Relaxed surfaces of In2GeCdAs4 (I-4)

Miller indices refer to the conventional cell with roughly a = 6.0 Å, c = 11.9 Å. A slab's termination, or an adsorbate's site, needn't be the most stable one. Unless it was free, the lattice is the bulk crystal's, which may come from another functional.

A (102) slab (20 As, 5 Cd, 5 Ge and 10 In atoms), relaxed in r2SCAN+rVV10 with the first 8 atoms held:
40
Lattice="5.9649 0 0 0 16.8762 0 0 0 23.0239" pbc="T T F"
As 4.564 4.255 11.409
In 2.982 2.113 11.514
Cd 2.982 6.332 11.514
As 4.377 8.542 11.487
Ge 2.982 10.551 11.514
As 4.383 12.556 11.546
In 2.982 14.77 11.514
As 4.571 16.853 11.615
As 4.663 8.433 6.914
As 4.422 16.721 6.976
As 4.677 12.927 7.067
As 4.832 4.205 7.246
Cd 3.493 10.645 7.642
In 3.362 2.094 7.771
In 3.374 6.37 7.796
Ge 3.398 14.763 7.835
Cd 5.83 0.001 9.266
In 5.85 8.496 9.253
As 1.528 14.824 9.324
As 1.357 2.177 9.406
Ge 0.021 4.226 9.399
In 0.011 12.612 9.397
As 1.343 6.27 9.463
As 1.607 10.503 9.464
As 1.535 10.67 13.504
In 0.019 8.515 13.604
As 1.347 14.832 13.589
Ge 0.008 0.009 13.662
As 1.442 1.997 13.683
In 5.914 4.148 13.693
As 1.493 6.306 13.68
Cd 5.759 12.685 13.847
Ge 3.363 6.346 15.124
Cd 3.453 2.07 15.345
In 3.394 10.55 15.32
In 3.39 14.774 15.275
As 4.921 16.843 15.84
As 4.49 4.429 15.918
As 4.577 8.263 15.9
As 4.559 12.648 16.229

A (110) slab (12 As, 3 Cd, 3 Ge and 6 In atoms), relaxed in r2SCAN+rVV10 with the first 8 atoms held:
24
Lattice="7.3083 0 0 -2.4399 6.889 0 0 0 25.0618" pbc="T T F"
As 6.135 0.835 11.408
In 3.654 0 11.54
Cd -1.22 3.445 11.54
As 1.255 4.272 11.673
In 0 0 13.649
Ge 2.434 3.445 13.649
As 4.751 4.227 13.644
As 2.47 0.999 13.654
As 1.455 4.113 6.965
As 6.32 0.71 7.316
In -0.813 3.275 7.784
Cd 1.506 6.567 7.75
In 2.375 3.474 9.335
Ge 7.297 0.004 9.389
As 2.313 0.805 9.438
As 4.86 4.439 9.44
As 1.236 4.327 15.597
In 6.077 3.44 15.793
Cd 3.513 0.063 15.892
As 6.071 0.8 15.898
In 2.748 3.184 17.382
Ge -2.102 6.698 17.38
As 5.041 4.393 18.105
As 2.359 0.707 18.265

A (211) slab (16 As, 4 Cd, 4 Ge and 8 In atoms), relaxed in r2SCAN+rVV10 with the first 12 atoms held:
32
Lattice="7.3083 0 0 0.0057 11.1612 0 0 0 24.3355" pbc="T T F"
As 4.91 5.455 10.255
In 2.44 6.378 10.637
As 3.695 1.676 10.853
Cd 1.22 2.392 11.288
As 2.323 8.841 11.647
Ge 0.006 9.567 11.939
As 1.266 4.758 12.397
In 6.094 5.581 12.59
As 0.036 0.672 12.858
In 4.874 1.595 13.24
As 6.135 8.054 13.456
Cd 3.66 8.77 13.891
As 3.549 2.447 7.223
As 2.792 0.071 7.455
In 1.583 4.065 7.911
As 1.704 6.609 8.069
In 0.432 0.118 8.579
As 7.076 2.579 9.009
Cd 6.652 6.925 8.994
Ge 4.747 3.15 9.322
As 6.187 9.478 9.732
In 3.657 10.418 9.886
As 4.663 4.105 14.225
Ge 2.332 4.9 14.602
As 3.789 11.11 15.025
In 1.365 1.009 15.224
In 0.503 8.351 15.474
As 2.699 7.026 15.734
Cd 6.312 3.447 16.074
As 1.542 3.398 16.346
Ge 5.55 0.762 16.472
As 0.092 10.497 16.944

A (001) slab (12 As, 3 Cd, 3 Ge and 6 In atoms), relaxed in r2SCAN+rVV10 with the first 14 atoms held:
24
Lattice="5.9649 0 0 0 5.9649 0 0 0 32.2852" pbc="T T F"
As 4.377 1.582 11.614
As 1.588 4.383 11.614
Cd 2.982 0 13.158
In 0 2.982 13.158
As 1.401 1.394 14.702
As 4.564 4.571 14.702
Ge 0 0 16.143
In 2.982 2.982 16.143
As 4.571 1.401 17.583
As 1.394 4.564 17.583
In 2.982 0 19.127
Cd 0 2.982 19.127
As 1.582 1.588 20.671
As 4.383 4.377 20.671
Cd 0 2.982 8.256
As 1.879 1.342 8.648
As 4.086 4.623 8.648
In 0 0 10.101
Ge 2.982 2.982 10.144
In 0 0 22.1
Ge 2.982 2.982 22.113
As 4.106 1.341 23.673
As 1.859 4.624 23.673
In 0 2.982 23.941
